Relaxed structures from a DFT study of the L12 Al3Sc(111) / one sheet of graphene / L12 Al3Sc(111) junction

They can include metastable forms and reference structures, such as a clean host or a free molecule. Learned potentials proposed many of the starting structures, and made any amorphous part.

The stack (Al90C32Sc30), relaxed in r2SCAN+rVV10 under constraints:
152
Lattice="9.9069 0 0 -4.9534 8.5796 0 0 0 39" pbc="T T F"
Al 1.651 0 6.5
Sc 6.605 0 6.5
Al -0.826 1.43 6.5
Al 4.128 1.43 6.5
Sc 1.651 2.86 6.5
Al 6.605 2.86 6.5
Al -0.826 4.29 6.5
Al 4.128 4.29 6.5
Sc -3.302 5.72 6.5
Al 1.651 5.72 6.5
Al -0.826 7.15 6.5
Al 4.128 7.15 6.5
Sc 3.302 0 8.864
Al 8.256 0 8.864
Al 0.826 1.43 8.864
Al 5.779 1.43 8.864
Sc -1.651 2.86 8.864
Al 3.302 2.86 8.864
Al 0.826 4.29 8.864
Al 5.779 4.29 8.864
Al -1.651 5.72 8.864
Sc 3.302 5.72 8.864
Al -4.128 7.15 8.864
Al 0.826 7.15 8.864
Sc 0 0 11.25
Al 4.948 0 11.237
Al 2.479 1.426 11.236
Al 7.432 1.434 11.236
Al -0.005 2.86 11.236
Al -2.474 4.285 11.236
Al 2.479 4.294 11.236
Al 4.948 5.72 11.237
Al 2.479 7.145 11.236
Al -2.474 7.154 11.236
Sc 4.953 2.86 11.25
Sc -0.001 5.72 11.25
Al 1.63 0 13.64
Sc 6.605 0 13.577
Al -0.816 1.412 13.642
Al 4.138 1.448 13.642
Sc 1.651 2.86 13.577
Al 6.583 2.86 13.641
Al -0.815 4.308 13.643
Al 4.138 4.272 13.643
Sc -3.302 5.72 13.577
Al 1.629 5.72 13.641
Al -0.816 7.132 13.642
Al 4.137 7.167 13.641
Sc 3.298 0.001 15.945
Sc 8.252 2.86 15.945
Sc 3.298 5.72 15.946
Al 8.28 0.001 16.085
Al 0.809 1.407 16.083
Al 5.761 1.451 16.088
Al 3.325 2.862 16.094
Al 0.81 4.313 16.091
Al 5.763 4.268 16.09
Al -1.628 5.718 16.093
Al 0.807 7.129 16.087
Al 5.762 7.175 16.081
C 1.06 0.638 19.745
C 3.537 0.639 19.723
C 6.014 0.638 19.733
C 8.491 0.638 19.741
C -0.178 1.353 19.745
C 2.298 1.354 19.734
C 4.776 1.353 19.733
C 7.252 1.353 19.736
C -0.178 2.783 19.735
C 2.298 2.783 19.732
C 4.775 2.783 19.743
C 7.252 2.783 19.73
C -1.416 3.499 19.726
C 1.06 3.499 19.732
C 3.536 3.499 19.731
C 6.014 3.499 19.738
C -1.417 4.929 19.733
C 1.061 4.928 19.732
C 3.537 4.929 19.719
C 6.014 4.929 19.731
C -2.655 5.644 19.732
C -0.178 5.644 19.742
C 2.299 5.644 19.72
C 4.775 5.644 19.726
C -2.656 7.073 19.732
C -0.178 7.074 19.734
C 2.299 7.074 19.727
C 4.775 7.074 19.734
C -3.894 7.788 19.74
C -1.417 7.789 19.725
C 1.061 7.789 19.731
C 3.537 7.789 19.735
Al 5.018 0.222 23.373
Al 2.58 1.628 23.367
Al 7.533 1.673 23.371
Al 0.065 3.08 23.362
Al -2.371 4.488 23.376
Al 2.582 4.534 23.377
Al 5.016 5.939 23.371
Al 2.581 7.346 23.377
Al -2.372 7.391 23.369
Sc 0.092 0.22 23.512
Sc 5.045 3.08 23.513
Sc 0.091 5.94 23.513
Al 1.761 0.22 25.818
Al 4.205 1.632 25.816
Al -0.748 1.668 25.816
Al 6.714 3.08 25.818
Al -0.748 4.492 25.816
Al 4.206 4.528 25.816
Al 1.76 5.94 25.818
Al -0.748 7.388 25.817
Al 4.206 7.352 25.817
Sc 6.692 0.22 25.883
Sc 1.738 3.08 25.882
Sc -3.215 5.94 25.883
Sc 3.391 0.22 28.208
Al 8.349 0.22 28.222
Al 0.911 1.645 28.222
Al 5.864 1.655 28.222
Sc -1.563 3.08 28.209
Al 3.395 3.08 28.222
Al 0.911 4.514 28.223
Al 5.864 4.506 28.223
Al -1.558 5.94 28.222
Sc 3.391 5.94 28.209
Al -4.043 7.374 28.222
Al 0.911 7.365 28.223
Sc 0.088 0.22 30.595
Al 5.041 0.22 30.595
Al 2.565 1.65 30.595
Al 7.518 1.65 30.595
Al 0.088 3.08 30.595
Sc 5.041 3.08 30.595
Al -2.389 4.51 30.595
Al 2.565 4.51 30.595
Sc 0.088 5.94 30.595
Al 5.041 5.94 30.595
Al -2.389 7.37 30.595
Al 2.565 7.37 30.595
Al 1.739 0.22 32.958
Sc 6.692 0.22 32.958
Al -0.738 1.65 32.958
Al 4.216 1.65 32.958
Sc 1.739 3.08 32.958
Al 6.692 3.08 32.958
Al -0.738 4.51 32.958
Al 4.216 4.51 32.958
Sc -3.214 5.94 32.958
Al 1.739 5.94 32.958
Al -0.738 7.37 32.958
Al 4.216 7.37 32.958

The stack (Al90C32Sc30), relaxed in r2SCAN+rVV10 under constraints:
152
Lattice="9.9069 0 0 -4.9534 8.5796 0 0 0 39" pbc="T T F"
Al 1.651 0 6.5
Sc 6.605 0 6.5
Al -0.826 1.43 6.5
Al 4.128 1.43 6.5
Sc 1.651 2.86 6.5
Al 6.605 2.86 6.5
Al -0.826 4.29 6.5
Al 4.128 4.29 6.5
Sc -3.302 5.72 6.5
Al 1.651 5.72 6.5
Al -0.826 7.15 6.5
Al 4.128 7.15 6.5
Sc 3.302 0 8.864
Al 8.256 0 8.864
Al 0.826 1.43 8.864
Al 5.779 1.43 8.864
Sc -1.651 2.86 8.864
Al 3.302 2.86 8.864
Al 0.826 4.29 8.864
Al 5.779 4.29 8.864
Al -1.651 5.72 8.864
Sc 3.302 5.72 8.864
Al -4.128 7.15 8.864
Al 0.826 7.15 8.864
Sc -0.001 0 11.25
Al 4.948 0 11.237
Al 2.479 1.426 11.236
Al 7.433 1.435 11.236
Al -0.006 2.86 11.237
Al -2.474 4.286 11.236
Al 2.479 4.294 11.236
Sc -0.001 5.72 11.25
Al 4.948 5.72 11.237
Al 2.479 7.146 11.236
Al -2.474 7.154 11.236
Sc 4.953 2.86 11.25
Al 1.63 0 13.64
Sc 6.605 0.001 13.577
Al -0.816 1.412 13.642
Al 4.138 1.449 13.642
Sc 1.652 2.86 13.576
Al 6.583 2.86 13.642
Al -0.816 4.308 13.642
Al 4.138 4.272 13.642
Sc -3.302 5.72 13.577
Al 1.63 5.72 13.64
Al -0.816 7.132 13.642
Al 4.138 7.168 13.642
Sc 3.299 0.001 15.945
Sc 8.252 2.861 15.947
Sc 3.299 5.721 15.945
Al 8.28 0 16.092
Al 0.81 1.408 16.085
Al 5.763 1.453 16.091
Al 3.326 2.861 16.085
Al 0.81 4.314 16.085
Al 5.763 4.268 16.092
Al -1.627 5.721 16.093
Al 0.807 7.128 16.084
Al 5.761 7.173 16.083
C 1.107 1.343 19.735
C 3.583 1.343 19.731
C 6.061 1.343 19.734
C 8.538 1.343 19.731
C -0.131 2.058 19.733
C 2.345 2.059 19.734
C 4.822 2.058 19.742
C 7.3 2.058 19.728
C -0.131 3.487 19.732
C 2.345 3.487 19.734
C 4.822 3.488 19.745
C 7.3 3.488 19.728
C -1.369 4.203 19.731
C 1.107 4.202 19.735
C 3.583 4.203 19.733
C 6.061 4.203 19.736
C -1.37 5.632 19.738
C 1.107 5.632 19.741
C 3.584 5.633 19.722
C 6.061 5.633 19.735
C -2.608 6.348 19.735
C -0.131 6.348 19.745
C 2.345 6.348 19.729
C 4.823 6.348 19.733
C -2.608 7.777 19.73
C -0.13 7.778 19.734
C 2.346 7.778 19.734
C 4.822 7.778 19.743
C -3.846 8.494 19.74
C -1.37 8.493 19.722
C 1.108 8.493 19.734
C 3.584 8.494 19.737
Al 4.926 0.009 23.369
Al 2.49 1.42 23.373
Al 7.442 1.466 23.376
Al -0.03 2.871 23.376
Al -2.465 4.276 23.378
Al 2.49 4.322 23.374
Al 4.926 5.733 23.365
Al 2.488 7.138 23.368
Al -2.466 7.183 23.367
Sc -0.001 0.011 23.514
Sc 4.952 2.871 23.514
Sc -0.001 5.731 23.513
Al 1.668 0.011 25.819
Al 4.113 1.422 25.817
Al -0.84 1.459 25.818
Al 6.621 2.871 25.819
Al -0.84 4.283 25.818
Al 4.113 4.319 25.817
Al 1.668 5.731 25.818
Al 4.113 7.142 25.816
Al -0.84 7.179 25.816
Sc 6.6 0.011 25.883
Sc 1.646 2.871 25.884
Sc -3.307 5.731 25.882
Sc 3.298 0.011 28.209
Al 8.257 0.011 28.223
Al 0.819 1.436 28.223
Al 5.772 1.445 28.223
Sc -1.655 2.871 28.209
Al 3.304 2.87 28.222
Al 0.819 4.305 28.223
Al 5.772 4.296 28.223
Al -1.65 5.73 28.223
Sc 3.298 5.73 28.209
Al -4.135 7.165 28.223
Al 0.819 7.156 28.223
Sc -0.005 0.01 30.596
Al 4.949 0.01 30.596
Al 2.472 1.44 30.596
Al 7.425 1.44 30.596
Al -0.005 2.87 30.596
Sc 4.949 2.87 30.596
Al -2.481 4.3 30.596
Al 2.472 4.3 30.596
Sc -0.005 5.73 30.596
Al 4.949 5.73 30.596
Al -2.481 7.16 30.596
Al 2.472 7.16 30.596
Al 1.646 0.01 32.959
Sc 6.6 0.01 32.959
Al -0.83 1.44 32.959
Al 4.123 1.44 32.959
Sc 1.646 2.87 32.959
Al 6.6 2.87 32.959
Al -0.83 4.3 32.959
Al 4.123 4.3 32.959
Sc -3.307 5.73 32.959
Al 1.646 5.73 32.959
Al -0.83 7.16 32.959
Al 4.123 7.16 32.959

The stack (Al90C32Sc30), relaxed in r2SCAN+rVV10 under constraints:
152
Lattice="9.9069 0 0 -4.9534 8.5796 0 0 0 39" pbc="T T F"
Al 1.651 0 6.5
Sc 6.605 0 6.5
Al -0.826 1.43 6.5
Al 4.128 1.43 6.5
Sc 1.651 2.86 6.5
Al 6.605 2.86 6.5
Al -0.826 4.29 6.5
Al 4.128 4.29 6.5
Sc -3.302 5.72 6.5
Al 1.651 5.72 6.5
Al -0.826 7.15 6.5
Al 4.128 7.15 6.5
Sc 3.302 0 8.864
Al 8.256 0 8.864
Al 0.826 1.43 8.864
Al 5.779 1.43 8.864
Sc -1.651 2.86 8.864
Al 3.302 2.86 8.864
Al 0.826 4.29 8.864
Al 5.779 4.29 8.864
Al -1.651 5.72 8.864
Sc 3.302 5.72 8.864
Al -4.128 7.15 8.864
Al 0.826 7.15 8.864
Al 4.948 0 11.236
Al 2.479 1.425 11.236
Al 7.432 1.434 11.236
Al -0.005 2.86 11.236
Sc 4.953 2.86 11.25
Al -2.474 4.285 11.236
Al 2.479 4.294 11.236
Sc 0 5.719 11.25
Al 4.947 5.72 11.236
Al 2.479 7.145 11.236
Al -2.474 7.154 11.236
Sc -0.001 0 11.25
Al 1.629 0 13.64
Sc 6.605 0 13.576
Al -0.815 1.411 13.644
Al 4.138 1.448 13.642
Sc 1.651 2.859 13.576
Al 6.583 2.859 13.64
Al -0.816 4.307 13.642
Al 4.137 4.271 13.641
Sc -3.302 5.719 13.574
Al 1.629 5.719 13.641
Al -0.816 7.132 13.64
Al 4.138 7.168 13.642
Sc 3.299 0 15.944
Sc 8.252 2.859 15.946
Sc 3.298 5.719 15.945
Al 8.279 0 16.095
Al 0.808 1.408 16.092
Al 5.762 1.452 16.09
Al 3.326 2.857 16.089
Al 0.809 4.313 16.085
Al 5.761 4.267 16.08
Al -1.628 5.72 16.084
Al 0.81 7.125 16.084
Al 5.762 7.171 16.081
C 0.601 0.507 19.727
C 3.077 0.507 19.707
C 5.555 0.506 19.728
C 8.031 0.507 19.73
C 0.601 1.936 19.729
C 3.077 1.937 19.725
C 5.555 1.936 19.744
C 8.031 1.937 19.73
C -0.638 2.652 19.733
C 1.839 2.652 19.73
C 4.316 2.652 19.743
C 6.793 2.653 19.741
C -0.638 4.082 19.742
C 1.839 4.081 19.735
C 4.317 4.082 19.736
C 6.793 4.082 19.741
C -1.876 4.797 19.738
C 0.601 4.797 19.744
C 3.078 4.796 19.724
C 5.555 4.797 19.735
C -1.876 6.226 19.725
C 0.6 6.226 19.736
C 3.078 6.226 19.718
C 5.555 6.226 19.726
C -3.114 6.941 19.718
C -0.638 6.941 19.722
C 1.839 6.942 19.725
C 4.317 6.941 19.724
C -3.114 8.37 19.712
C -0.637 8.37 19.712
C 1.839 8.371 19.728
C 4.316 8.371 19.732
Al 2.523 0.936 23.373
Al 7.476 0.98 23.373
Al 0.004 2.387 23.364
Al 2.52 3.841 23.369
Al 7.474 3.795 23.377
Al 4.958 5.247 23.372
Al -2.433 6.701 23.378
Al 2.52 6.655 23.367
Al 0.003 8.109 23.369
Sc 4.985 2.388 23.514
Sc 0.031 5.247 23.513
Sc 4.984 8.108 23.514
Al 4.145 0.94 25.816
Al 9.098 0.976 25.816
Al 6.653 2.388 25.82
Al -0.809 3.8 25.817
Al 4.144 3.836 25.817
Al 1.7 5.248 25.818
Al -0.809 6.695 25.818
Al 4.144 6.659 25.817
Al -3.254 8.108 25.819
Sc 1.677 2.388 25.882
Sc 6.63 5.248 25.884
Sc 1.677 8.107 25.882
Al 0.849 0.954 28.223
Al 5.803 0.962 28.223
Al 3.334 2.388 28.223
Sc 8.282 2.388 28.21
Al 0.849 3.822 28.223
Al 5.802 3.813 28.223
Al -1.619 5.248 28.223
Sc 3.329 5.248 28.209
Al 0.849 6.673 28.223
Al 5.803 6.682 28.223
Sc -1.624 8.108 28.209
Al 3.334 8.107 28.222
Al 2.502 0.958 30.596
Al 7.455 0.958 30.596
Al 0.025 2.388 30.596
Sc 4.979 2.388 30.596
Al 2.502 3.818 30.596
Al 7.455 3.818 30.596
Sc 0.025 5.248 30.596
Al 4.979 5.248 30.596
Al -2.451 6.678 30.596
Al 2.502 6.678 30.596
Al 0.025 8.108 30.596
Sc 4.979 8.108 30.596
Al 4.153 0.958 32.959
Al 9.107 0.958 32.959
Sc 1.676 2.388 32.959
Al 6.63 2.388 32.959
Al -0.8 3.818 32.959
Al 4.153 3.818 32.959
Al 1.676 5.248 32.959
Sc 6.63 5.248 32.959
Al -0.8 6.678 32.959
Al 4.153 6.678 32.959
Al -3.277 8.108 32.959
Sc 1.676 8.108 32.959

The stack (Al87C32Sc29), relaxed in r2SCAN+rVV10 under constraints:
148
Lattice="9.9069 0 0 -4.9534 8.5796 0 0 0 39" pbc="T T F"
Al 1.651 0 6.5
Sc 6.605 0 6.5
Al -0.826 1.43 6.5
Al 4.128 1.43 6.5
Sc 1.651 2.86 6.5
Al 6.605 2.86 6.5
Al -0.826 4.29 6.5
Al 4.128 4.29 6.5
Sc -3.302 5.72 6.5
Al 1.651 5.72 6.5
Al -0.826 7.15 6.5
Al 4.128 7.15 6.5
Sc 3.302 0 8.864
Al 8.256 0 8.864
Al 0.826 1.43 8.864
Al 5.779 1.43 8.864
Sc -1.651 2.86 8.864
Al 3.302 2.86 8.864
Al 0.826 4.29 8.864
Al 5.779 4.29 8.864
Al -1.651 5.72 8.864
Sc 3.302 5.72 8.864
Al -4.128 7.15 8.864
Al 0.826 7.15 8.864
Al 2.478 1.412 11.247
Al 7.44 1.432 11.242
Al -0.007 2.852 11.239
Sc 4.949 2.856 11.236
Al -2.476 4.288 11.231
Al 2.485 4.296 11.229
Sc 0.006 5.722 11.236
Al 4.947 5.722 11.249
Al 2.492 7.14 11.247
Sc -4.95 8.574 11.24
Al -0.009 8.575 11.228
Al -2.475 7.156 11.251
Al 4.077 1.391 13.627
Sc 1.677 2.867 13.567
Sc -3.301 5.716 13.608
Al 1.711 5.744 13.625
Sc 1.629 8.56 13.569
Al 1.594 0.013 13.692
Al 9.074 1.438 13.702
Al 6.659 2.807 13.661
Al -0.808 4.216 13.663
Al 4.156 4.329 13.654
Al -0.874 7.145 13.654
Al 4.143 7.206 13.693
Al 5.879 4.137 15.842
Al -1.57 5.557 15.843
Al 5.635 1.402 15.859
Al 3.386 2.922 15.888
Al 0.923 4.398 15.856
Al 0.729 7.106 15.89
Sc 3.475 5.894 16.258
Sc -1.885 8.517 16.259
C 1.347 0.534 18.544
C 5.059 6.965 18.489
C -3.601 7.684 18.489
C 3.824 7.684 18.544
C 8.779 0.54 18.617
C 0.103 1.251 18.617
C 5.063 5.534 18.597
C -2.364 6.966 18.597
C 3.828 0.533 18.711
C 2.585 1.249 18.654
C 7.546 1.248 18.742
C 0.106 2.673 18.743
C 3.823 4.821 18.7
C 6.309 4.817 18.7
C -2.366 5.529 18.7
C 2.584 5.534 18.713
C 2.585 6.969 18.653
C -1.127 7.684 18.699
C 1.348 7.686 18.748
C 6.306 0.534 18.773
C 5.071 1.25 18.821
C 2.583 2.679 18.75
C 7.545 2.675 18.8
C -1.129 3.386 18.8
C 1.344 3.389 18.776
C 3.824 3.386 18.798
C 6.305 3.392 18.816
C -1.13 4.819 18.816
C 1.342 4.817 18.824
C 0.116 6.965 18.797
C 5.064 2.677 18.869
C 0.11 5.536 18.87
Al 4.937 0.08 22.242
Al 2.416 1.528 22.232
Al 7.377 1.485 22.239
Al -0.016 2.936 22.235
Al 2.42 4.347 22.246
Al -2.537 4.399 22.249
Al 4.932 5.805 22.221
Al -2.536 7.213 22.225
Al 2.425 7.253 22.231
Sc 4.909 2.939 22.336
Sc -0.043 5.8 22.336
Sc -0.045 0.082 22.378
Sc 3.261 0.081 24.742
Al 8.192 0.081 24.677
Al 0.796 1.53 24.676
Al 5.745 1.496 24.668
Sc -1.691 2.94 24.741
Al 3.243 2.942 24.668
Al 0.793 4.357 24.668
Al 5.746 4.386 24.665
Al -1.709 5.801 24.667
Sc 3.263 5.802 24.742
Al -4.157 7.21 24.671
Al 0.793 7.246 24.666
Al 1.606 0.081 27.079
Sc 6.563 0.081 27.062
Al -0.864 1.508 27.079
Al 4.09 1.516 27.077
Sc 1.611 2.942 27.063
Al 6.557 2.941 27.076
Al -0.863 4.376 27.076
Al 4.09 4.366 27.076
Sc -3.343 5.801 27.06
Al 1.604 5.801 27.076
Al -0.863 7.226 27.077
Al 4.089 7.234 27.079
Sc -0.041 0.081 29.449
Al 4.913 0.081 29.449
Al 2.436 1.511 29.449
Al 7.39 1.511 29.449
Al -0.041 2.941 29.449
Sc 4.913 2.941 29.449
Al -2.517 4.371 29.449
Al 2.436 4.371 29.449
Sc -0.041 5.801 29.449
Al 4.913 5.801 29.449
Al -2.517 7.231 29.449
Al 2.436 7.231 29.449
Sc 3.262 0.081 31.812
Al 8.215 0.081 31.812
Al 0.785 1.511 31.812
Al 5.738 1.511 31.812
Sc -1.692 2.941 31.812
Al 3.262 2.941 31.812
Al 0.785 4.371 31.812
Al 5.738 4.371 31.812
Al -1.692 5.801 31.812
Sc 3.262 5.801 31.812
Al -4.168 7.231 31.812
Al 0.785 7.231 31.812

The stack (Al87C32Sc29), relaxed in r2SCAN+rVV10 under constraints:
148
Lattice="9.9069 0 0 -4.9534 8.5796 0 0 0 39" pbc="T T F"
Al 1.651 0 6.5
Sc 6.605 0 6.5
Al -0.826 1.43 6.5
Al 4.128 1.43 6.5
Sc 1.651 2.86 6.5
Al 6.605 2.86 6.5
Al -0.826 4.29 6.5
Al 4.128 4.29 6.5
Sc -3.302 5.72 6.5
Al 1.651 5.72 6.5
Al -0.826 7.15 6.5
Al 4.128 7.15 6.5
Sc 3.302 0 8.864
Al 8.256 0 8.864
Al 0.826 1.43 8.864
Al 5.779 1.43 8.864
Sc -1.651 2.86 8.864
Al 3.302 2.86 8.864
Al 0.826 4.29 8.864
Al 5.779 4.29 8.864
Al -1.651 5.72 8.864
Sc 3.302 5.72 8.864
Al -4.128 7.15 8.864
Al 0.826 7.15 8.864
Al 2.473 1.422 11.225
Al 7.438 1.421 11.231
Al -2.467 4.309 11.224
Al 2.477 4.298 11.224
Al 4.951 5.729 11.229
Sc -4.951 8.577 11.226
Al -0.022 2.867 11.26
Sc 4.962 2.857 11.252
Sc -0.007 5.721 11.256
Al -2.483 7.143 11.259
Al 2.477 7.147 11.25
Al -0.016 8.562 11.263
Al 6.791 2.885 13.494
Al 4.088 4.381 13.511
Sc 6.572 0.045 13.637
Al 4.04 1.28 13.563
Al 9.07 1.437 13.626
Sc 1.684 2.843 13.581
Al 1.716 5.69 13.578
Al -0.814 4.324 13.731
Sc 6.585 5.678 13.655
Al 4.11 7.126 13.662
Al -3.26 8.568 13.68
Al -0.824 7.122 13.862
Al 5.042 2.854 15.411
Al -4.063 7.284 15.842
Al 0.674 1.45 15.853
Al 0.828 4.309 15.863
Al 1.198 6.96 15.884
Al 3.417 8.504 15.901
Sc 7.993 2.92 16.23
Sc 3.725 5.39 16.358
C 6.416 3.833 18.533
C 6.409 2.401 18.579
C 3.931 3.829 18.61
C -2.259 4.552 18.595
C 5.168 4.551 18.561
C 5.171 5.978 18.65
C 5.164 1.683 18.664
C 7.648 1.688 18.669
C -1.019 2.402 18.703
C 3.932 2.393 18.674
C -1.019 3.833 18.659
C 1.453 3.827 18.746
C 2.694 4.545 18.691
C -2.257 5.985 18.689
C 2.693 5.979 18.74
C -3.487 6.696 18.714
C 3.931 6.693 18.744
C 2.698 0.258 18.796
C 5.168 0.26 18.753
C 7.646 0.256 18.765
C 0.223 1.684 18.808
C 2.698 1.684 18.768
C 1.459 2.4 18.78
C 0.221 4.55 18.754
C 0.214 5.98 18.817
C -1.023 6.695 18.776
C 1.449 6.698 18.814
C -3.492 8.121 18.818
C -1.022 8.124 18.778
C 1.452 8.124 18.786
C 3.933 8.127 18.824
C 0.219 0.257 18.867
Al 2.45 1.373 22.273
Al 7.397 1.421 22.268
Al -0.073 2.827 22.27
Al 7.395 4.236 22.259
Al 2.449 4.277 22.267
Al 4.887 5.683 22.259
Al -2.507 7.136 22.28
Al 2.447 7.091 22.278
Al -0.073 8.548 22.27
Sc 4.909 2.824 22.412
Sc -0.042 5.686 22.389
Sc 4.91 8.546 22.383
Al 4.07 1.378 24.713
Al 9.026 1.412 24.704
Al 6.581 2.827 24.71
Al -0.882 4.24 24.704
Al 4.07 4.276 24.709
Al 1.623 5.686 24.708
Al -0.882 7.131 24.709
Al 4.072 7.1 24.705
Al -3.331 8.545 24.708
Sc 1.604 2.827 24.775
Sc 6.556 5.685 24.778
Sc 1.603 8.546 24.775
Al 0.776 1.392 27.113
Al 5.73 1.4 27.115
Al 3.259 2.826 27.115
Sc 8.209 2.826 27.098
Al 0.776 4.261 27.114
Al 5.73 4.252 27.115
Al -1.692 5.686 27.114
Sc 3.255 5.686 27.099
Al 0.776 7.111 27.114
Al 5.729 7.121 27.114
Sc -1.698 8.545 27.101
Al 3.261 8.546 27.113
Al 2.429 1.396 29.486
Al 7.383 1.396 29.486
Al -0.047 2.826 29.486
Sc 4.906 2.826 29.486
Al 2.429 4.256 29.486
Al 7.383 4.256 29.486
Sc -0.047 5.686 29.486
Al 4.906 5.686 29.486
Al -2.524 7.116 29.486
Al 2.429 7.116 29.486
Al -0.047 8.546 29.486
Sc 4.906 8.546 29.486
Al 4.08 1.396 31.85
Al 9.034 1.396 31.85
Sc 1.604 2.826 31.85
Al 6.557 2.826 31.85
Al -0.873 4.256 31.85
Al 4.08 4.256 31.85
Al 1.604 5.686 31.85
Sc 6.557 5.686 31.85
Al -0.873 7.116 31.85
Al 4.08 7.116 31.85
Al -3.35 8.546 31.85
Sc 1.604 8.546 31.85

The stack (Al87C32Sc29), relaxed in r2SCAN+rVV10 under constraints:
148
Lattice="9.9069 0 0 -4.9534 8.5796 0 0 0 39" pbc="T T F"
Al 1.651 0 6.5
Sc 6.605 0 6.5
Al -0.826 1.43 6.5
Al 4.128 1.43 6.5
Sc 1.651 2.86 6.5
Al 6.605 2.86 6.5
Al -0.826 4.29 6.5
Al 4.128 4.29 6.5
Sc -3.302 5.72 6.5
Al 1.651 5.72 6.5
Al -0.826 7.15 6.5
Al 4.128 7.15 6.5
Sc 3.302 0 8.864
Al 8.256 0 8.864
Al 0.826 1.43 8.864
Al 5.779 1.43 8.864
Sc -1.651 2.86 8.864
Al 3.302 2.86 8.864
Al 0.826 4.29 8.864
Al 5.779 4.29 8.864
Al -1.651 5.72 8.864
Sc 3.302 5.72 8.864
Al -4.128 7.15 8.864
Al 0.826 7.15 8.864
Sc 0 -0.001 11.248
Al 4.947 0 11.237
Al 2.479 1.425 11.236
Al 7.432 1.433 11.235
Al -0.004 2.86 11.235
Al -2.475 4.286 11.234
Al 2.479 4.294 11.236
Al 4.947 5.719 11.236
Al 2.479 7.145 11.236
Al -2.474 7.154 11.236
Sc 4.952 2.86 11.252
Sc -0.001 5.72 11.251
Sc 6.605 0 13.574
Al -0.815 1.411 13.637
Al 4.136 1.445 13.646
Sc 1.651 2.86 13.575
Al 6.581 2.86 13.64
Al -0.815 4.309 13.641
Al 4.137 4.273 13.645
Sc -3.302 5.719 13.572
Al 1.632 5.72 13.642
Al -0.818 7.134 13.645
Al 4.137 7.164 13.641
Al -3.321 8.579 13.642
Sc 8.253 2.858 15.938
Sc 3.298 0 15.967
Sc 3.297 5.72 15.96
Al 8.281 0.001 16.08
Al 0.805 1.407 16.077
Al 5.765 1.454 16.082
Al 3.328 2.861 16.08
Al 0.806 4.311 16.083
Al 5.766 4.27 16.091
Al -1.632 5.716 16.091
Al 0.808 7.125 16.071
Al 5.762 7.17 16.069
C 3.053 0.283 19.483
C 3.049 1.711 19.542
C 3.058 6.006 19.532
C 1.823 6.724 19.537
C -3.143 8.147 19.531
C -0.661 8.153 19.526
C 0.574 0.284 19.554
C 5.533 0.282 19.585
C 8.011 0.286 19.597
C 0.574 1.71 19.583
C 1.813 2.426 19.57
C 4.291 2.428 19.647
C 1.818 3.853 19.604
C 3.051 4.576 19.596
C 0.578 6.005 19.61
C -3.148 6.723 19.635
C -0.659 6.719 19.606
C 4.295 6.721 19.573
C 4.294 8.15 19.572
C 1.82 8.15 19.564
C 5.531 1.714 19.681
C 8.014 1.709 19.686
C -0.661 2.419 19.677
C -0.66 3.855 19.741
C 4.291 3.859 19.691
C 0.578 4.571 19.66
C -1.899 6.004 19.7
C 5.529 6.011 19.66
C 6.769 2.428 19.771
C 6.763 3.86 19.816
C -1.896 4.577 19.789
C 5.53 4.578 19.754
Sc -0.455 5.416 21.992
Sc 5.184 2.946 22.121
Al -0.148 8.53 22.448
Al 2.596 1.476 22.497
Al 2.442 4.334 22.487
Al 2.073 6.986 22.465
Al -2.574 7.31 22.508
Al 8.135 2.88 22.939
Al 4.094 7.148 24.488
Al 4.084 4.35 24.619
Al 1.576 0.014 24.669
Sc 6.605 0.071 24.713
Al 4.106 1.463 24.724
Sc 6.592 5.704 24.694
Al -0.841 7.152 24.688
Al 9.137 1.306 24.787
Sc 1.586 2.869 24.768
Al -0.819 4.407 24.839
Al 1.553 5.716 24.771
Al 6.386 2.911 24.856
Sc 3.268 0.024 27.124
Al 8.239 0.009 27.086
Al 0.797 1.448 27.125
Al 5.739 1.447 27.119
Al 3.292 2.893 27.09
Sc 8.214 2.883 27.097
Al 0.793 4.324 27.126
Al 5.737 4.335 27.125
Sc 3.277 5.747 27.093
Al -1.681 5.755 27.121
Al 0.793 7.173 27.099
Al 5.753 7.169 27.091
Al 4.921 0.026 29.486
Sc 9.874 0.026 29.486
Al 2.444 1.456 29.486
Al 7.398 1.456 29.486
Al -0.032 2.886 29.486
Sc 4.921 2.886 29.486
Al 2.444 4.316 29.486
Al 7.398 4.316 29.486
Sc -0.032 5.746 29.486
Al 4.921 5.746 29.486
Al -2.509 7.176 29.486
Al 2.444 7.176 29.486
Al 1.619 0.026 31.85
Sc 6.572 0.026 31.85
Al 4.095 1.456 31.85
Al 9.049 1.456 31.85
Sc 1.619 2.886 31.85
Al 6.572 2.886 31.85
Al -0.858 4.316 31.85
Al 4.095 4.316 31.85
Al 1.619 5.746 31.85
Sc 6.572 5.746 31.85
Al -0.858 7.176 31.85
Al 4.095 7.176 31.85
